Relaxed structures from a DFT study of gaseous Me-amd; name: the neutral radical of the N,N'-dimethylacetamidinato ligand

They can include metastable forms and fragments. An ion may have rearranged or come apart. Learned potentials proposed many of the starting structures.

The neutral form of the molecule with SMILES C[N]C(C)=NC (4 C, 9 H and 2 N atoms, doublet), relaxed in ωB97X-D3(BJ):
15
pbc="F F F"
C 2.009 -0.099 0.342
N 0.702 -0.621 0.016
C -0.313 0.229 -0.019
C -0.165 1.709 0.262
N -1.549 -0.187 -0.312
C -1.772 -1.586 -0.587
H 2.021 0.37 1.343
H 2.747 -0.913 0.33
H 2.33 0.676 -0.378
H 0.231 1.88 1.276
H -1.142 2.2 0.173
H 0.537 2.178 -0.446
H -2.538 -1.951 0.119
H -0.875 -2.218 -0.528
H -2.224 -1.666 -1.591

The cation of the molecule with SMILES C[N]C(C)=NC (4 C, 9 H and 2 N atoms, charge +1, singlet), relaxed in ωB97X-D3(BJ):
15
pbc="F F F"
C 1.912 -0.607 0.675
N 0.828 -0.282 -0.263
C -0.126 0.621 -0.06
C -0.418 2.048 -0.151
N -0.62 -0.544 0.223
C -1.519 -1.443 -0.502
H 1.535 -0.596 1.71
H 2.305 -1.597 0.417
H 2.702 0.146 0.539
H 0.277 2.605 0.499
H -1.462 2.26 0.109
H -0.205 2.355 -1.19
H -1.496 -2.425 -0.015
H -1.18 -1.52 -1.547
H -2.533 -1.022 -0.445

The anion of the molecule with SMILES C[N]C(C)=NC (4 C, 9 H and 2 N atoms, charge -1, singlet), relaxed in ωB97X-D3(BJ):
15
pbc="F F F"
C 1.992 -0.074 0.166
N 0.683 -0.626 -0.073
C -0.36 0.196 0.012
C -0.172 1.674 0.355
N -1.622 -0.151 -0.181
C -1.798 -1.546 -0.507
H 2.141 0.355 1.187
H 2.752 -0.871 0.059
H 2.296 0.733 -0.544
H 0.314 1.801 1.339
H -1.155 2.165 0.374
H 0.471 2.181 -0.386
H -2.875 -1.761 -0.652
H -1.412 -2.229 0.283
H -1.257 -1.847 -1.431

The neutral form of the molecule with SMILES CN=C(C)[N] (3 C, 6 H and 2 N atoms, triplet), relaxed in ωB97X-D3(BJ):
11
pbc="F F F"
C -1.794 0.595 0.192
N -0.365 0.731 -0.003
C 0.359 -0.412 -0.017
C 1.851 -0.286 -0.222
N -0.185 -1.574 0.136
H -2.249 1.584 0.154
H -2.018 0.132 1.159
H -2.244 -0.04 -0.579
H 2.043 0.2 -1.18
H 2.272 0.337 0.569
H 2.33 -1.265 -0.209

The cation of the molecule with SMILES CN=C(C)[N] (3 C, 6 H and 2 N atoms, charge +1, doublet), relaxed in ωB97X-D3(BJ):
11
pbc="F F F"
C -2.351 0.419 -0.715
N -1.079 0.081 -0.151
C -0.053 -0.196 0.322
C 2.35 -0.337 0.564
N 0.981 -0.565 0.948
H -2.233 0.581 -1.785
H -2.687 1.338 -0.228
H -3.05 -0.389 -0.501
H 2.465 0.23 -0.359
H 2.835 0.162 1.411
H 2.823 -1.324 0.493

The anion of the molecule with SMILES CN=C(C)[N] (3 C, 6 H and 2 N atoms, charge -1, doublet), relaxed in ωB97X-D3(BJ):
11
pbc="F F F"
C -1.759 0.599 0.191
N -0.338 0.765 -0.006
C 0.317 -0.392 -0.012
C 1.829 -0.287 -0.222
N -0.139 -1.606 0.131
H -2.25 1.581 0.186
H -2.01 0.103 1.148
H -2.239 -0.019 -0.593
H 2.03 0.176 -1.192
H 2.258 0.353 0.554
H 2.301 -1.272 -0.185

The neutral form of the molecule with SMILES CN=C=NC (3 C, 6 H and 2 N atoms, singlet), relaxed in ωB97X-D3(BJ):
11
pbc="F F F"
C 1.863 0.356 -1.236
N 0.988 -0.681 -0.71
C -0.151 -0.502 -0.322
N -1.324 -0.435 -0.006
C -1.813 -0.189 1.343
H 2.772 0.397 -0.632
H 1.394 1.344 -1.242
H 2.15 0.094 -2.256
H -2.443 0.702 1.338
H -2.43 -1.034 1.656
H -1.005 -0.052 2.068

The anion of the molecule with SMILES CN=C=NC (3 C, 6 H and 2 N atoms, charge -1, doublet), relaxed in ωB97X-D3(BJ):
11
pbc="F F F"
C 1.904 0.328 -1.282
N 0.648 -0.381 -1.22
C -0.083 -0.256 -0.173
N -1.063 -0.892 0.358
C -1.871 -0.226 1.351
H 2.755 -0.303 -0.974
H 1.92 1.227 -0.643
H 2.109 0.645 -2.315
H -2.782 0.221 0.917
H -2.209 -0.946 2.11
H -1.33 0.584 1.87

The neutral form of the molecule with SMILES C=NC(C)=NC (4 C, 8 H and 2 N atoms, singlet), relaxed in ωB97X-D3(BJ):
14
pbc="F F F"
C -0.489 2.394 0.69
N 0.399 1.515 0.879
C 0.22 0.248 0.26
C 1.465 -0.301 -0.391
N -0.904 -0.334 0.347
C -1.035 -1.664 -0.225
H -0.396 3.366 1.194
H -1.366 2.22 0.044
H 2.275 0.439 -0.369
H 1.26 -0.588 -1.434
H 1.803 -1.208 0.136
H -0.849 -1.669 -1.314
H -2.054 -2.037 -0.052
H -0.329 -2.379 0.235

The cation of the molecule with SMILES C=NC(C)=NC (4 C, 8 H and 2 N atoms, charge +1, doublet), relaxed in ωB97X-D3(BJ):
14
pbc="F F F"
C 1.541 -1.492 -0.437
N 1.013 -0.567 0.234
C 0.174 0.449 -0.059
C 0.731 1.816 -0.302
N -1.097 0.219 -0.107
C -1.971 -0.619 0.645
H 2.213 -2.195 0.073
H 1.358 -1.617 -1.516
H 1.292 1.804 -1.251
H -0.071 2.562 -0.358
H 1.432 2.063 0.508
H -1.387 -1.307 1.284
H -2.66 -1.148 -0.026
H -2.568 0.033 1.312

The anion of the molecule with SMILES C=NC(C)=NC (4 C, 8 H and 2 N atoms, charge -1, doublet), relaxed in ωB97X-D3(BJ):
14
pbc="F F F"
C 1.72 -1.232 0.136
N 0.5 -0.774 0.471
C -0.086 0.242 -0.193
C 0.619 0.917 -1.357
N -1.282 0.724 0.099
C -1.945 0.075 1.208
H 2.333 -0.83 -0.687
H 2.138 -2.063 0.716
H 0.843 0.195 -2.163
H -0.025 1.714 -1.755
H 1.585 1.353 -1.042
H -1.366 0.142 2.153
H -2.932 0.546 1.373
H -2.102 -1.011 1.039
